Relaxed point defects in MgCdSn2As4 (I-4)

Each is one defect in a periodic cell, named by the atoms that it adds and removes. Nearby atoms may have rearranged, and its site needn't be the most stable one. Unless it was free, the lattice is the bulk crystal's, which may come from another functional.

In in place of one Sn atom (As24Cd6InMg6Sn11, charge +1), relaxed in r2SCAN+rVV10:
48
Lattice="3.0468 -9.1404 -5.9543 3.0468 9.1404 -5.9543 9.1404 -3.0468 5.9543" pbc="T T T"
Mg 6.101 -0.01 -11.881
Cd 5.902 -2.878 -9.189
Sn 9.106 -0.063 -8.82
As 4.604 4.622 -7.488
As 4.526 -1.569 -7.405
As 10.634 -1.565 -7.355
As 7.601 1.509 -7.416
Sn 6.032 0.006 -5.999
Sn 6.197 -6.227 -5.891
Mg 3.032 -3.099 -5.916
Mg 9.158 -3.081 -5.879
Sn 12.17 -0.019 -5.918
As 7.756 4.67 -4.667
As 4.447 1.49 -4.633
As 4.671 -4.582 -4.549
As 7.52 -1.567 -4.547
As 13.706 -1.548 -4.464
As 10.64 1.577 -4.488
As 4.646 7.614 -4.501
As 7.597 -7.767 -4.347
As 10.692 -4.472 -4.344
In 6.148 3.047 -3.556
Cd 9.27 -0.234 -3.198
Cd 3.095 -6.074 -3.04
Cd 9.172 -6.14 -2.99
Sn 6.092 -3.068 -2.972
Cd 3.01 0.018 -3.005
Sn 12.164 3.066 -2.965
Sn 12.215 -2.996 -2.894
As 7.659 -4.546 -1.524
As 4.623 -1.463 -1.549
As 10.664 4.574 -1.454
As 10.671 -7.654 -1.432
As 10.671 -1.494 -1.41
As 1.524 1.52 -1.442
As 6.993 2.103 -1.211
As 5.206 3.969 -1.225
Mg 6.14 -6.08 -0.105
Sn 3.115 -2.995 -0.096
Mg 12.211 0.098 -0.075
Sn 9.129 -3.052 0.019
Mg 6.065 -0.02 0.048
Sn 9.058 3.165 0.054
As 10.575 1.468 1.411
As 10.636 -4.607 1.463
As 7.648 -1.484 1.479
Cd 6.09 -3.013 2.991
Sn 9.143 -0.012 3.027

In in place of one Sn atom (As64Cd16InMg16Sn31, charge -1), relaxed in r2SCAN+rVV10:
128
Lattice="0 -12.1871 -11.9087 -12.1871 0 -11.9087 12.1871 0 -11.9087" pbc="T T T"
As 1.563 -10.67 -31.225
Sn -6.075 -12.181 -29.772
In 0.001 -12.185 -29.773
Mg -3.033 -9.149 -29.769
As -1.519 -10.63 -28.315
As 4.572 -10.648 -28.29
As 1.513 -7.643 -28.294
Cd -9.135 -12.178 -26.784
Cd -3.022 -12.147 -26.796
Sn -0.038 -9.149 -26.815
Cd -3.044 -6.101 -26.79
Cd 3.044 -6.096 -26.788
As -4.593 -10.646 -25.28
As 1.498 -10.64 -25.304
As 7.599 -10.643 -25.285
As -1.495 -7.621 -25.276
As 4.596 -7.63 -25.283
As 1.507 -4.547 -25.285
Mg -12.184 -12.183 -23.808
Mg 0.005 -12.185 -23.839
Mg 6.093 -12.181 -23.827
Sn -9.125 -9.133 -23.818
Sn -3.049 -9.129 -23.819
Sn 3.037 -9.143 -23.826
Sn 9.153 -9.148 -23.807
Mg 0.005 -6.089 -23.824
As -7.612 -10.688 -22.365
As -1.53 -10.682 -22.357
As 4.561 -10.677 -22.352
As -1.533 -4.592 -22.363
As 4.562 -4.587 -22.352
As 10.658 -10.686 -22.331
As -4.567 -7.595 -22.342
As 1.534 -7.592 -22.35
As 7.632 -7.593 -22.35
As 1.538 -1.493 -22.333
Sn -3.048 -6.085 -20.851
Sn -3.048 -12.18 -20.849
Sn -9.152 -12.142 -20.834
Cd -12.143 -9.158 -20.818
Cd -6.103 -9.142 -20.831
Cd -0.004 -9.134 -20.837
Cd 6.099 -9.14 -20.83
Sn 3.041 -6.083 -20.843
Cd -6.084 -3.039 -20.833
Cd -0.041 -3.022 -20.829
Cd 6.087 -3.039 -20.829
Sn -3.034 -0.036 -20.837
As -4.549 -10.677 -19.329
As 1.547 -10.675 -19.336
As 7.65 -10.681 -19.345
As -7.639 -7.599 -19.325
As -1.547 -7.594 -19.334
As 4.551 -7.594 -19.337
As 10.653 -7.609 -19.341
As -4.546 -4.583 -19.328
As 1.537 -4.567 -19.345
As 7.638 -4.583 -19.334
As -1.559 -1.509 -19.324
As 4.541 -1.497 -19.343
Sn 0.003 -12.184 -17.863
Mg -9.143 -9.148 -17.875
Mg -3.044 -9.137 -17.869
Mg 3.053 -9.136 -17.871
Sn -12.179 -6.103 -17.863
Sn -6.09 -6.092 -17.866
Sn -0.002 -6.077 -17.867
Sn 6.095 -6.09 -17.857
Mg -3.035 -3.036 -17.884
Mg 3.037 -3.032 -17.861
Sn 6.083 0 -17.862
As -1.512 -10.641 -16.39
As 4.587 -10.639 -16.397
As -4.576 -7.634 -16.392
As 1.516 -7.63 -16.403
As 7.613 -7.638 -16.406
As 10.676 -4.551 -16.398
As -7.603 -4.549 -16.391
As -1.509 -4.539 -16.387
As 4.576 -4.542 -16.405
As 1.521 -1.554 -16.407
As -4.563 -1.536 -16.387
As 7.607 -1.543 -16.396
Sn -6.094 -9.142 -14.892
Sn 0.007 -9.133 -14.89
Sn 6.102 -9.136 -14.891
Cd -3.04 -6.083 -14.881
Cd 3.044 -6.079 -14.882
Sn -6.086 -3.038 -14.895
Sn 0.039 -3.033 -14.906
Sn 6.086 -3.044 -14.892
Cd 3.024 -0.036 -14.888
Cd 9.138 -0.002 -14.875
As 1.504 -10.643 -13.373
As -1.502 -7.63 -13.377
As 4.595 -7.621 -13.39
As 1.496 -4.561 -13.366
As 7.593 -4.558 -13.391
As -4.59 -4.549 -13.375
As -7.591 -1.535 -13.379
As -1.493 -1.54 -13.394
As 4.595 -1.535 -13.37
As 10.687 -1.536 -13.371
Mg -6.089 -6.091 -11.912
Mg 0.001 -6.095 -11.911
Mg 6.096 -6.092 -11.917
Sn 3.053 -3.055 -11.91
Sn -9.144 -3.03 -11.9
Sn -3.031 -3.038 -11.916
Sn 9.129 -3.048 -11.911
Mg -6.086 -0.002 -11.917
As 7.616 -1.495 -10.456
As 1.537 -7.592 -10.449
As -1.529 -4.59 -10.44
As 4.571 -4.59 -10.434
As -4.556 -1.505 -10.441
As 1.535 -1.501 -10.446
Sn -3.04 -6.094 -8.931
Sn 3.05 -6.096 -8.939
Cd 0.007 -3.047 -8.927
Sn 3.051 -0.001 -8.94
As 1.551 -4.585 -7.423
As -1.543 -1.505 -7.427
As 4.555 -1.502 -7.42
Mg -3.046 -3.047 -5.96
Mg 3.053 -3.046 -5.959
As 1.518 -1.541 -4.483
Sn -0.003 -3.045 -2.98

Ga in place of one Sn atom (As64Cd16GaMg16Sn31, charge -1), relaxed in r2SCAN+rVV10:
128
Lattice="0 -12.1871 -11.9087 -12.1871 0 -11.9087 12.1871 0 -11.9087" pbc="T T T"
Sn 3 -12.159 -32.7
Cd 0.048 -9.186 -32.673
As 1.481 -10.759 -31.129
Sn -6.082 -12.185 -29.771
Mg 3.017 -9.162 -29.8
Sn 0.001 -6.101 -29.768
Mg -3.02 -9.175 -29.748
As -1.426 -10.714 -28.408
As 4.569 -10.643 -28.301
As 1.518 -7.637 -28.298
Cd -2.998 -12.139 -26.85
Sn -0.024 -9.184 -26.852
Cd -9.139 -12.183 -26.778
Sn -6.091 -9.141 -26.793
Sn 6.089 -9.148 -26.799
Cd -3.047 -6.099 -26.778
Cd 3.042 -6.094 -26.781
As -4.581 -10.664 -25.3
As 1.501 -10.653 -25.312
As 7.595 -10.647 -25.276
As -1.486 -7.649 -25.304
As 4.593 -7.633 -25.283
As 1.502 -4.549 -25.277
Mg -6.094 -12.179 -23.816
Sn 9.152 -9.152 -23.797
Sn -9.139 -9.14 -23.798
Sn -3.046 -9.14 -23.832
Sn 3.033 -9.149 -23.831
Mg -0.008 -6.096 -23.825
Sn -3.045 -3.045 -23.798
Sn 3.037 -3.033 -23.796
Mg 0.002 0 -23.796
As -1.53 -10.685 -22.358
As 4.558 -10.681 -22.353
As -4.558 -7.599 -22.351
As 1.532 -7.596 -22.352
As -7.642 -10.698 -22.329
As 10.665 -10.681 -22.318
As 7.629 -7.594 -22.346
As -1.516 -4.581 -22.331
As 4.559 -4.593 -22.346
As 1.524 -1.505 -22.315
Sn -3.049 -12.182 -20.849
Cd -6.101 -9.142 -20.836
Cd -0.004 -9.138 -20.837
Cd 6.095 -9.142 -20.831
Sn -3.045 -6.09 -20.847
Sn 3.037 -6.089 -20.838
Cd -0.048 -2.997 -20.763
Cd 6.088 -3.043 -20.828
Sn -3.001 -0.024 -20.793
As -4.55 -10.678 -19.33
As 1.544 -10.677 -19.333
As 7.642 -10.674 -19.335
As -7.645 -7.602 -19.329
As -1.545 -7.601 -19.33
As 4.548 -7.6 -19.331
As 10.642 -7.61 -19.327
As -4.544 -4.579 -19.329
As 1.544 -4.574 -19.325
As 7.638 -4.584 -19.331
As 4.543 -1.51 -19.333
As -1.482 -1.423 -19.222
Mg -3.046 -9.14 -17.866
Mg 3.05 -9.141 -17.865
Sn -6.093 -6.092 -17.863
Sn -0.001 -6.085 -17.858
Sn 6.094 -6.093 -17.855
Mg -3.013 -3.024 -17.89
Ga 0.001 0.001 -17.865
Sn 6.082 -0.002 -17.861
Mg 3.022 -3.014 -17.836
As 1.426 -1.473 -16.499
As -1.515 -10.643 -16.387
As 4.581 -10.644 -16.391
As -4.58 -7.638 -16.39
As 1.516 -7.638 -16.391
As 7.614 -7.644 -16.396
As -7.607 -4.548 -16.389
As -1.519 -4.55 -16.387
As 4.574 -4.543 -16.393
As 10.672 -4.549 -16.39
As -4.569 -1.544 -16.395
As 7.607 -1.543 -16.392
Sn 0.004 -9.14 -14.881
Cd -3.046 -6.092 -14.872
Cd 3.041 -6.084 -14.868
Sn -6.091 -3.036 -14.891
Sn 0.021 -2.999 -14.942
Sn 6.088 -3.042 -14.883
Sn 12.182 -3.044 -14.882
Cd 2.992 -0.043 -14.941
Cd 9.137 -0.002 -14.869
As 1.501 -10.65 -13.364
As -1.503 -7.635 -13.369
As 4.588 -7.633 -13.372
As -4.596 -4.551 -13.374
As 1.484 -4.532 -13.394
As 7.598 -4.549 -13.372
As -7.596 -1.537 -13.367
As -1.506 -1.53 -13.403
As 4.579 -1.517 -13.392
As 10.687 -1.533 -13.364
Mg -6.093 -6.094 -11.91
Mg 0.01 -6.09 -11.917
Mg 6.095 -6.093 -11.912
Sn -3.036 -3.036 -11.922
Sn 3.045 -3.042 -11.924
Mg -0.001 0 -11.936
Mg 6.096 -0.008 -11.907
As 1.518 -7.604 -10.423
As -1.533 -4.591 -10.446
As 4.559 -4.584 -10.445
As -4.56 -1.505 -10.442
As 1.527 -1.5 -10.448
As 7.644 -1.487 -10.421
Sn -3.04 -6.095 -8.929
Sn 3.045 -6.091 -8.94
Cd 0 -3.047 -8.929
Cd 6.099 -3.04 -8.929
Sn 3.045 -0.002 -8.941
As 1.543 -4.582 -7.422
As -1.547 -1.507 -7.425
As 4.548 -1.505 -7.423
Mg -3.048 -3.046 -5.956
Mg 3.049 -3.047 -5.958
Sn 0 0.001 -5.952
As 1.516 -1.543 -4.48

Si in place of one As atom (As23Cd6Mg6SiSn12, charge +1), relaxed in r2SCAN+rVV10:
48
Lattice="3.0468 -9.1404 -5.9543 3.0468 9.1404 -5.9543 9.1404 -3.0468 5.9543" pbc="T T T"
Cd 5.886 -2.837 -9.128
Sn 9.121 -0.04 -8.848
As 4.571 4.587 -7.52
As 10.626 -1.552 -7.372
As 4.487 -1.515 -7.377
As 7.605 1.517 -7.437
Sn 6.043 0.026 -5.999
Mg 3.064 -9.124 -5.931
Sn 6.197 -6.239 -5.946
Mg 9.14 -3.037 -5.883
Sn 12.156 -0.005 -5.932
As 7.714 4.657 -4.669
As 4.682 -4.597 -4.588
As 4.502 1.574 -4.618
As 7.515 -1.533 -4.511
As 13.692 -1.532 -4.479
As 10.632 1.59 -4.488
As 4.62 7.626 -4.489
As 7.616 -7.774 -4.405
As 10.702 -4.437 -4.375
Sn 6.356 2.883 -3.4
Cd 3.102 -6.075 -3.068
Cd 9.259 -0.191 -3.147
Cd 9.175 -6.119 -3.046
Sn 6.077 -3.086 -2.988
Cd 3.045 0.032 -3.038
Sn 12.19 -2.958 -2.898
Cd 9.135 6.097 -2.944
As 4.569 -1.527 -1.557
As 10.649 -7.646 -1.461
As 7.655 -4.556 -1.542
As 1.519 1.516 -1.488
As 10.67 -1.471 -1.373
As 10.69 4.583 -1.444
As 5.209 4.003 -1.24
Si 6.886 2.131 -1.029
Mg 6.138 -6.079 -0.113
Sn 3.029 -3.023 -0.097
Mg 12.165 -6.166 0.02
Sn 9.124 -3.063 0.01
Mg 6.047 -0.12 0.011
Mg 12.179 0.154 -0.031
Sn 9.046 3.161 0.009
As 10.656 -4.604 1.444
As 10.566 1.526 1.45
As 7.636 -1.519 1.484
Sn 9.121 -6.054 2.974
Sn 9.126 -0.004 3.003

Si in place of one As atom (As23Cd6Mg6SiSn12, atomic moments summing to 0.5 μB), relaxed in r2SCAN+rVV10:
48
Lattice="3.0468 -9.1404 -5.9543 3.0468 9.1404 -5.9543 9.1404 -3.0468 5.9543" pbc="T T T"
Cd 6.089 -3.028 -8.926
Cd 6.084 3.052 -8.929
As 7.656 -4.575 -7.442
As 4.527 -1.511 -7.409
As 10.627 -1.503 -7.421
As 7.635 1.515 -7.431
As 4.523 4.576 -7.426
Sn 6.118 -6.091 -5.978
Sn 6.07 0.019 -5.961
Sn 6.061 6.099 -5.964
Mg 3.052 -9.114 -5.946
Mg 9.135 -3.046 -5.947
Sn 12.151 0.005 -5.932
Mg 9.126 3.046 -5.94
As 7.641 -7.646 -4.524
As 4.585 -4.576 -4.5
As 10.671 -4.543 -4.49
As 7.57 -1.544 -4.488
As 13.681 -1.533 -4.48
As 4.575 1.582 -4.507
As 7.595 4.58 -4.511
As 4.571 7.655 -4.485
As 10.619 1.538 -4.433
Sn 6.105 -9.127 -2.994
Cd 9.141 -6.088 -2.988
Sn 6.067 -3.063 -2.976
Sn 12.176 -3.048 -2.981
Cd 3.04 0.028 -3.018
Sn 6.145 3.033 -2.989
Sn 12.16 3.058 -2.958
Cd 9.081 -0.043 -2.928
Cd 9.133 6.068 -2.948
As 10.655 -7.632 -1.454
As 7.582 -4.57 -1.474
As 4.546 -1.544 -1.499
As 1.505 1.545 -1.477
Si 7.558 1.531 -1.456
As 10.669 -1.546 -1.441
As 10.686 4.568 -1.427
Mg 12.177 -6.115 0.011
Sn 9.127 -3.07 0.014
Mg 6.102 -0.099 -0.011
Mg 12.152 0.022 0.017
Sn 9.103 3.02 -0.028
As 10.643 -4.614 1.471
As 7.629 -1.537 1.503
As 10.635 1.53 1.492
Sn 9.131 0.009 2.983

Si in place of one As atom (As63Cd16Mg16SiSn32, charge -1), relaxed in r2SCAN+rVV10:
128
Lattice="0 -12.1871 -11.9087 -12.1871 0 -11.9087 12.1871 0 -11.9087" pbc="T T T"
Sn 3.041 -12.182 -32.746
Cd -0.002 -9.143 -32.733
As 1.542 -10.677 -31.227
Sn -0.017 -12.185 -29.758
Sn 6.086 -12.173 -29.758
Mg 3.043 -9.136 -29.751
Sn 0.013 -6.101 -29.759
As 4.562 -10.661 -28.282
As -1.512 -10.615 -28.309
As 1.493 -7.646 -28.291
Cd -3.027 -12.168 -26.803
Sn -6.087 -9.143 -26.799
Sn 6.068 -9.131 -26.797
Cd -3.044 -6.096 -26.785
Cd 3.053 -6.128 -26.783
Cd 2.96 -12.122 -26.725
Sn 0.059 -9.207 -26.745
Si 1.467 -10.707 -25.253
As -4.584 -10.647 -25.284
As 7.582 -10.649 -25.292
As -1.496 -7.635 -25.32
As 4.596 -7.635 -25.258
As 1.503 -4.565 -25.29
Sn 2.989 -9.199 -23.883
Mg -6.089 -12.185 -23.824
Sn -3.02 -9.13 -23.83
Sn 9.13 -9.146 -23.821
Mg -6.085 -6.1 -23.823
Mg -0.007 -6.115 -23.828
Mg 6.09 -6.096 -23.819
Sn -3.05 -3.051 -23.816
Sn 3.045 -3.05 -23.82
As -1.526 -10.69 -22.352
As 4.557 -10.664 -22.359
As -4.555 -7.606 -22.353
As 1.557 -7.595 -22.37
As -1.529 -4.594 -22.353
As -7.626 -10.685 -22.348
As 10.651 -10.684 -22.348
As 7.623 -7.598 -22.344
As 4.562 -4.586 -22.345
As 1.532 -1.502 -22.348
Sn 3.059 -12.181 -20.864
Cd 0.017 -9.127 -20.863
Sn 3.031 -6.093 -20.856
Sn -3.051 -12.171 -20.85
Cd -6.09 -9.138 -20.83
Cd 6.079 -9.146 -20.836
Sn -3.048 -6.096 -20.849
Cd -0.005 -3.048 -20.832
As -4.551 -10.68 -19.327
As 1.545 -10.68 -19.346
As 7.634 -10.676 -19.334
As -7.642 -7.608 -19.329
As -1.54 -7.608 -19.342
As 4.541 -7.594 -19.339
As 10.642 -7.595 -19.33
As -4.55 -4.587 -19.335
As 1.546 -4.581 -19.33
As 7.637 -4.584 -19.332
As -1.551 -1.507 -19.338
As 4.55 -1.502 -19.328
Mg -3.045 -9.14 -17.873
Mg 3.046 -9.143 -17.878
Mg 9.141 -9.141 -17.873
Sn -6.093 -6.096 -17.863
Sn -0.003 -6.092 -17.87
Sn 6.085 -6.092 -17.864
Mg -3.047 -3.048 -17.871
Mg 3.045 -3.043 -17.87
Sn -6.091 -0.004 -17.865
As -1.516 -10.647 -16.395
As 4.581 -10.642 -16.398
As -4.581 -7.646 -16.397
As 1.515 -7.639 -16.4
As 7.607 -7.635 -16.4
As -7.613 -4.557 -16.392
As -1.516 -4.552 -16.395
As 4.578 -4.544 -16.393
As 10.671 -4.547 -16.4
As -4.574 -1.542 -16.391
As 1.522 -1.539 -16.404
As 7.601 -1.549 -16.395
Sn -0.003 -9.139 -14.894
Cd -3.053 -6.096 -14.885
Cd 3.04 -6.087 -14.88
Sn 12.186 -3.053 -14.889
Sn -6.096 -3.048 -14.897
Sn 0.004 -3.037 -14.902
Sn 6.086 -3.042 -14.876
Cd -9.139 0 -14.882
Cd 9.13 -0.002 -14.878
As 1.5 -10.648 -13.379
As -1.506 -7.633 -13.377
As 4.591 -7.63 -13.384
As -4.603 -4.562 -13.382
As 7.598 -4.559 -13.381
As 1.496 -4.55 -13.378
As -7.594 -1.538 -13.379
As -1.514 -1.549 -13.382
As 4.569 -1.526 -13.404
As 10.682 -1.539 -13.378
Sn 3.048 -9.138 -11.908
Mg 0.001 -6.093 -11.915
Sn -3.054 -3.054 -11.921
Sn 3.053 -3.041 -11.912
Mg -0.003 -0.034 -11.901
Mg 6.067 0 -11.918
As 1.53 -7.597 -10.437
As -1.535 -4.59 -10.444
As 4.566 -4.598 -10.446
As -4.559 -1.504 -10.442
As 1.537 -1.527 -10.418
As 7.616 -1.501 -10.449
Sn -3.046 -6.094 -8.937
Sn 3.048 -6.092 -8.933
Cd -0.004 -3.056 -8.912
Cd -6.095 -3.039 -8.924
Cd 6.089 -3.047 -8.926
Sn 9.13 -0.002 -8.938
As 1.546 -4.586 -7.419
As -1.554 -1.503 -7.427
As 4.545 -1.506 -7.425
Mg -3.048 -3.043 -5.959
Mg 3.051 -3.049 -5.96
Sn 0.003 0.001 -5.962
As 1.514 -1.546 -4.487
Mg -0.003 -0.001 -0.004

Ag in place of one Cd atom (AgAs64Cd15Mg16Sn32, charge -1), relaxed in r2SCAN+rVV10:
128
Lattice="0 -12.1871 -11.9087 -12.1871 0 -11.9087 12.1871 0 -11.9087" pbc="T T T"
Sn 3.025 -12.159 -32.725
Ag -0.007 -9.139 -32.736
As 1.492 -10.635 -31.286
Sn 0.028 -12.173 -29.791
Mg 3.018 -9.158 -29.805
As -1.515 -10.652 -28.313
As 4.563 -10.639 -28.314
As 1.512 -7.635 -28.314
Cd -9.147 -12.178 -26.772
Cd -3.043 -12.186 -26.79
Sn -0.002 -9.142 -26.817
Sn 6.084 -9.15 -26.803
Cd 3.035 -6.098 -26.791
As -4.595 -10.651 -25.289
As 1.498 -10.648 -25.291
As 7.584 -10.645 -25.284
As -1.501 -7.635 -25.291
As 4.589 -7.63 -25.289
As 1.499 -4.55 -25.286
Mg -6.102 -12.18 -23.817
Mg 12.17 -12.16 -23.789
Sn 9.157 -9.173 -23.79
Sn -3.049 -9.141 -23.819
Sn 3.049 -9.145 -23.819
Mg -0.001 -6.095 -23.825
Mg 6.099 -6.103 -23.817
Sn 3.039 -3.042 -23.806
As -7.642 -10.687 -22.353
As 7.638 -7.596 -22.35
As 4.563 -4.594 -22.351
As -1.535 -10.688 -22.347
As 4.568 -10.684 -22.344
As 10.692 -10.643 -22.294
As -4.569 -7.602 -22.344
As 1.534 -7.597 -22.347
As -1.531 -4.589 -22.348
As 1.533 -1.492 -22.34
Sn 9.161 -12.176 -20.87
Cd -6.119 -9.147 -20.832
Cd -0.002 -9.141 -20.829
Cd 6.113 -9.137 -20.83
Sn -3.052 -6.093 -20.847
Sn 3.049 -6.093 -20.839
Sn 9.156 -6.12 -20.815
Cd -6.096 -3.049 -20.826
Cd -0.008 -3.03 -20.827
Cd 6.089 -3.046 -20.829
As 10.688 -7.644 -19.377
As -4.558 -10.678 -19.328
As 1.545 -10.681 -19.328
As 7.651 -10.687 -19.333
As -7.654 -7.596 -19.333
As -1.549 -7.6 -19.329
As 4.554 -7.603 -19.328
As -4.549 -4.588 -19.325
As 1.542 -4.582 -19.331
As 7.635 -4.582 -19.339
As -1.553 -1.498 -19.322
As 4.545 -1.509 -19.339
Sn 6.1 -12.183 -17.865
Mg -3.05 -9.144 -17.864
Mg 3.05 -9.141 -17.863
Mg 9.171 -9.129 -17.897
Sn -6.102 -6.102 -17.864
Sn 0.002 -6.094 -17.855
Sn 6.104 -6.09 -17.86
Sn 12.159 -6.112 -17.883
Mg 9.135 -3.052 -17.866
Mg -3.042 -3.046 -17.867
Mg 3.053 -3.047 -17.866
Sn 6.082 -0.007 -17.86
As -1.518 -10.642 -16.384
As 4.582 -10.646 -16.389
As -4.583 -7.639 -16.389
As 1.515 -7.641 -16.385
As 7.623 -7.647 -16.407
As -7.61 -4.552 -16.392
As -1.52 -4.555 -16.385
As 4.578 -4.555 -16.39
As 10.675 -4.545 -16.394
As 1.512 -1.553 -16.394
As -4.58 -1.547 -16.392
As 7.609 -1.543 -16.391
Sn -0.003 -9.14 -14.871
Sn 6.098 -9.132 -14.895
Cd -3.047 -6.104 -14.862
Cd 3.048 -6.095 -14.864
Cd 9.141 -6.092 -14.887
Sn 0.004 -3.053 -14.886
Sn -6.097 -3.048 -14.888
Sn 6.092 -3.048 -14.89
Sn 12.178 -3.042 -14.886
Cd 3.043 -0.005 -14.884
Cd 9.134 0 -14.864
As 1.502 -10.643 -13.36
As -1.507 -7.636 -13.358
As 4.599 -7.636 -13.376
As -4.595 -4.554 -13.372
As 1.492 -4.566 -13.363
As 7.598 -4.556 -13.379
As -7.598 -1.54 -13.372
As -1.504 -1.544 -13.376
As 4.588 -1.541 -13.378
As 10.691 -1.528 -13.363
Sn 3.028 -9.107 -11.882
Mg 0.017 -6.122 -11.879
Mg 6.093 -6.091 -11.915
Sn -3.043 -3.053 -11.896
Sn 3.051 -3.057 -11.906
Sn 9.137 -3.042 -11.907
Mg 0.001 -0.004 -11.915
Mg 6.096 -0.007 -11.914
As 1.491 -7.642 -10.383
As -1.536 -4.604 -10.432
As 4.565 -4.592 -10.433
As -4.566 -1.502 -10.44
As 1.53 -1.51 -10.438
As 7.621 -1.508 -10.433
Sn 3.022 -6.108 -8.96
Cd 0.002 -3.066 -8.917
Sn -3.054 -0.002 -8.93
Sn 3.046 -0.003 -8.938
As 1.549 -4.597 -7.414
As -1.546 -1.512 -7.422
As 4.546 -1.508 -7.417
Mg 3.041 -3.052 -5.959
Sn -0.004 -0.002 -5.946
As 1.518 -1.542 -4.478

Ag in place of one Cd atom (AgAs64Cd15Mg16Sn32, charge +1), relaxed in r2SCAN+rVV10:
128
Lattice="0 -12.1871 -11.9087 -12.1871 0 -11.9087 12.1871 0 -11.9087" pbc="T T T"
Sn -3.022 -12.16 -32.738
Sn 3.03 -12.161 -32.728
As 1.472 -10.635 -31.318
Sn 0.03 -12.174 -29.771
Mg 3.017 -9.157 -29.814
As -1.509 -10.639 -28.32
As 4.568 -10.634 -28.327
As 1.508 -7.644 -28.323
Sn -0.002 -9.139 -26.796
As 1.507 -10.654 -25.3
As 7.601 -10.655 -25.307
As -4.586 -10.649 -25.307
As -1.51 -7.623 -25.301
As 4.582 -7.627 -25.307
As 1.503 -4.548 -25.302
Mg -6.096 -12.184 -23.839
Sn 9.153 -9.153 -23.811
Sn -3.048 -9.137 -23.827
Sn 3.047 -9.141 -23.826
Mg 0.002 -6.091 -23.837
As -7.639 -10.694 -22.372
As -1.534 -10.686 -22.366
As 4.562 -10.688 -22.363
As -4.563 -7.592 -22.363
As 1.533 -7.593 -22.364
As 7.637 -7.586 -22.368
As -1.533 -4.591 -22.365
As 4.559 -4.595 -22.372
As 1.535 -1.487 -22.358
As 10.696 -10.648 -22.339
Sn -3.05 -12.185 -20.85
Cd -6.108 -9.145 -20.862
Cd -0.002 -9.139 -20.851
Cd 6.104 -9.134 -20.858
Sn -3.048 -6.09 -20.852
Sn 3.046 -6.091 -20.85
Cd 0 -3.038 -20.854
Sn -9.167 -6.117 -20.831
Sn 9.151 -6.114 -20.816
As -4.561 -10.672 -19.353
As 4.557 -7.603 -19.353
As 10.708 -7.642 -19.407
As -4.557 -4.576 -19.353
As 1.537 -4.578 -19.352
As 7.623 -4.578 -19.355
As 4.557 -1.508 -19.358
As 1.54 -10.673 -19.348
As 7.631 -10.667 -19.339
As -7.632 -7.61 -19.342
As -1.543 -7.602 -19.35
As -1.523 -1.499 -19.339
Sn -6.101 -12.185 -17.874
Sn -0.003 -12.185 -17.874
Mg -3.05 -9.142 -17.887
Mg 3.051 -9.138 -17.886
Mg 9.171 -9.123 -17.901
Sn -6.093 -6.093 -17.867
Sn 0.001 -6.091 -17.875
Sn 6.096 -6.091 -17.872
Sn 12.156 -6.105 -17.862
Mg -3.039 -3.043 -17.886
Mg 3.05 -3.039 -17.891
As -1.512 -10.635 -16.412
As 4.579 -10.638 -16.408
As -4.579 -7.641 -16.41
As 1.51 -7.643 -16.414
As 7.616 -7.644 -16.42
As -7.61 -4.544 -16.412
As -1.515 -4.548 -16.41
As 4.577 -4.543 -16.414
As 10.67 -4.53 -16.397
As 1.516 -1.563 -16.398
As -4.578 -1.55 -16.413
As 7.606 -1.547 -16.418
Cd 3.043 -12.184 -14.895
Sn -6.097 -9.142 -14.895
Sn -0.002 -9.137 -14.887
Sn 6.093 -9.134 -14.895
Cd -9.149 -6.089 -14.895
Cd -3.048 -6.094 -14.894
Cd 3.044 -6.09 -14.906
Cd 9.14 -6.092 -14.903
Sn -0.002 -3.06 -14.883
Sn -6.095 -3.045 -14.89
Sn 6.091 -3.043 -14.898
Cd -3.044 -0.003 -14.894
Cd 3.042 0.001 -14.904
As 1.513 -10.646 -13.396
As -1.515 -7.628 -13.394
As 4.582 -7.621 -13.398
As -4.586 -4.557 -13.395
As 1.511 -4.573 -13.383
As 7.605 -4.549 -13.397
As -7.605 -1.533 -13.395
As -1.507 -1.541 -13.39
As 4.578 -1.539 -13.396
As 10.672 -1.515 -13.384
Mg 0.005 -12.164 -11.912
Sn 3.033 -9.123 -11.903
Mg -6.091 -6.097 -11.929
Mg -0.007 -6.113 -11.908
Mg 6.101 -6.094 -11.936
Sn -3.045 -3.054 -11.908
Sn 3.044 -3.052 -11.911
Sn -9.146 -3.037 -11.909
Sn 9.141 -3.039 -11.913
Mg -0.001 -0.002 -11.927
Mg 6.088 0.001 -11.935
As 4.55 -4.615 -10.455
As -4.561 -1.497 -10.46
As 1.532 -1.502 -10.452
As 7.637 -1.477 -10.452
As 1.488 -7.631 -10.428
As -1.539 -4.604 -10.447
Ag -0.005 -9.134 -8.953
Cd -0.005 -3.053 -8.941
Cd -6.098 -3.045 -8.948
Cd 6.092 -3.046 -8.949
Sn 3.045 0.001 -8.941
As 1.52 -4.593 -7.43
As -1.541 -1.51 -7.442
As 4.555 -1.515 -7.444
Mg -3.05 -3.052 -5.981
Mg 3.039 -3.051 -5.978
Sn 6.092 0 -5.957
As 1.513 -1.545 -4.504
Sn -0.004 -3.029 -2.976
Cd -3.052 0.001 -2.999
